Relaxed surfaces of MnV2O5 (Cmcm)

Miller indices refer to the conventional cell with roughly a = 3.7 Å, b = 10.3 Å, c = 11.1 Å. A slab's termination, or an adsorbate's site, needn't be the most stable one. Unless it was free, the lattice is the bulk crystal's, which may come from another functional.

A (001) slab (4 Mn, 20 O and 8 V atoms), relaxed in r2SCAN+rVV10:
32
Lattice="5.4326 0 0 2.5997 6.7861 0 0 0 24.0238" pbc="T T F"
O 3.143 0.82 7.265
O 4.447 4.211 7.263
V 3.364 2.83 7.575
V 4.663 6.221 7.575
O 1.787 3.277 7.772
O 3.082 6.656 7.771
Mn 4.497 0.293 9.138
Mn 5.798 3.687 9.138
O 4.167 2.335 9.236
O 5.467 5.728 9.237
O 1.739 3.264 10.572
O 3.044 6.673 10.57
V 3.234 2.71 10.936
V 4.534 6.106 10.935
O 3.195 0.778 11.164
O 4.491 4.173 11.163
O 3.541 2.613 12.861
O 4.837 6.008 12.86
V 3.499 0.68 13.089
V 4.799 4.076 13.088
O 4.988 0.113 13.453
O 6.293 3.522 13.452
O 2.566 1.058 14.787
O 3.866 4.451 14.787
Mn 2.235 3.1 14.886
Mn 3.535 6.493 14.886
O 4.95 0.13 16.252
O 6.245 3.509 16.252
V 3.369 0.565 16.449
V 4.669 3.956 16.449
O 3.585 2.575 16.761
O 4.889 5.966 16.759

A (011) slab (20 Mn, 100 O and 40 V atoms), relaxed in r2SCAN+rVV10 with the first 64 atoms held:
160
Lattice="7.267 0 0 3.38 15.0875 0 0 0 34.5881" pbc="T T F"
V 3.69 3.562 13.894
V 7.323 3.562 13.894
O 5.394 10.707 13.994
O 9.028 10.707 13.994
O 5.261 15.055 14.141
O 8.894 15.055 14.141
O 1.873 2.949 14.23
O 5.506 2.949 14.23
Mn 5.381 13.037 14.316
Mn 9.014 13.037 14.316
V 3.577 10.432 14.636
V 7.211 10.432 14.636
O 3.696 6.922 14.789
O 7.33 6.922 14.789
O 3.566 12.355 15.066
O 7.2 12.355 15.066
O 3.701 4.174 15.767
O 7.334 4.174 15.767
O 3.571 9.606 16.044
O 7.204 9.606 16.044
V 3.69 6.097 16.198
V 7.323 6.097 16.198
Mn 1.886 3.492 16.518
Mn 5.52 3.492 16.518
O 5.394 13.579 16.604
O 9.028 13.579 16.604
O 2.006 1.473 16.693
O 5.64 1.473 16.693
O 1.873 5.821 16.84
O 5.506 5.821 16.84
V 3.577 12.967 16.939
V 7.211 12.967 16.939
V 2 0.15 17.649
V 5.633 0.15 17.649
O 3.704 7.296 17.748
O 7.338 7.296 17.748
O 3.571 11.643 17.895
O 7.204 11.643 17.895
O 3.563 14.625 17.984
O 7.196 14.625 17.984
Mn 3.691 9.625 18.07
Mn 7.324 9.625 18.07
V 1.887 7.02 18.39
V 5.521 7.02 18.39
O 2.006 3.511 18.544
O 5.64 3.511 18.544
O 5.51 8.943 18.821
O 9.143 8.943 18.821
O 2.011 0.762 19.522
O 5.644 0.762 19.522
O 1.881 6.194 19.799
O 5.514 6.194 19.799
V 2 2.685 19.952
V 5.633 2.685 19.952
Mn 0.196 0.08 20.272
Mn 3.83 0.08 20.272
O 3.704 10.168 20.358
O 7.338 10.168 20.358
O 3.696 13.149 20.447
O 7.33 13.149 20.447
O 3.816 2.409 20.594
O 7.449 2.409 20.594
V 5.521 9.555 20.694
V 9.154 9.555 20.694
O 3.471 13.374 7.314
O 7.128 13.529 7.268
O 3.5 10.922 8.552
O 7.129 10.92 8.559
V 3.48 12.71 8.735
V 7.117 12.833 8.68
Mn 5.358 10.274 9.035
Mn 8.909 10.258 9.02
O 5.326 5.242 9.067
O 1.835 5.251 9.127
O 5.339 8.245 9.115
O 9.044 8.228 9.114
V 7.231 4.677 9.346
O 5.266 12.684 9.342
O 8.963 12.689 9.351
V 3.631 4.728 9.508
O 7.207 3.013 9.696
O 3.515 3.11 9.912
V 1.746 6.93 10.11
V 5.377 6.954 10.114
O 3.482 14.189 10.178
O 7.116 14.216 10.193
O 7.183 6.353 10.429
Mn 3.709 1.312 10.647
Mn 7.35 1.335 10.612
O 3.569 6.327 10.565
V 5.297 13.861 10.857
V 8.936 13.868 10.862
O 5.347 10.314 11.064
O 9.025 10.301 11.054
O 1.884 0.686 11.338
O 5.534 0.698 11.333
O 1.744 7.561 11.993
O 5.4 7.571 11.989
O 5.31 13.042 12.274
O 8.939 13.043 12.277
V 5.373 9.487 12.46
V 9.009 9.482 12.455
Mn 7.208 6.893 12.747
O 3.71 1.914 12.836
O 7.343 1.92 12.836
Mn 3.574 6.91 12.764
O 3.69 4.862 12.906
O 7.32 4.856 12.894
O 3.558 9.199 13.11
O 7.192 9.216 13.101
V 1.891 1.294 13.195
V 5.53 1.294 13.194
V 3.68 11.823 21.394
V 7.319 11.823 21.394
O 2.019 3.901 21.487
O 5.652 3.918 21.478
O 1.89 8.26 21.694
O 5.521 8.255 21.682
Mn 2.003 6.223 21.841
Mn 5.637 6.207 21.824
O 5.501 11.203 21.752
O 9.134 11.197 21.752
V 3.837 3.63 22.129
V 7.469 3.635 22.133
O 0.271 0.074 22.311
O 3.901 0.075 22.314
O 3.811 5.546 22.599
O 7.467 5.556 22.595
O 7.327 12.43 23.25
O 3.677 12.419 23.255
O 3.863 2.802 23.524
O 7.453 2.816 23.534
V 3.654 14.336 23.726
V 7.293 14.343 23.731
Mn 5.502 11.805 23.941
O 5.641 6.79 24.023
Mn 9.128 11.782 23.976
O 2.027 6.764 24.159
O 5.474 13.988 24.395
O 9.109 14.016 24.41
V 3.833 6.162 24.474
V 7.464 6.187 24.479
O 5.696 10.007 24.676
O 9.271 10.104 24.892
V 5.58 8.388 25.081
O 0.248 0.428 25.237
O 3.945 0.433 25.246
V 1.98 8.44 25.242
O 3.872 4.871 25.473
O 7.434 4.888 25.475
O 3.885 7.875 25.521
O 7.375 7.865 25.461
Mn 3.853 2.843 25.553
Mn 7.568 2.859 25.568
V 2.094 0.284 25.908
V 5.731 0.407 25.853
O 2.081 2.197 26.029
O 5.71 2.194 26.036
O 5.462 14.675 27.321
O 9.119 14.83 27.274
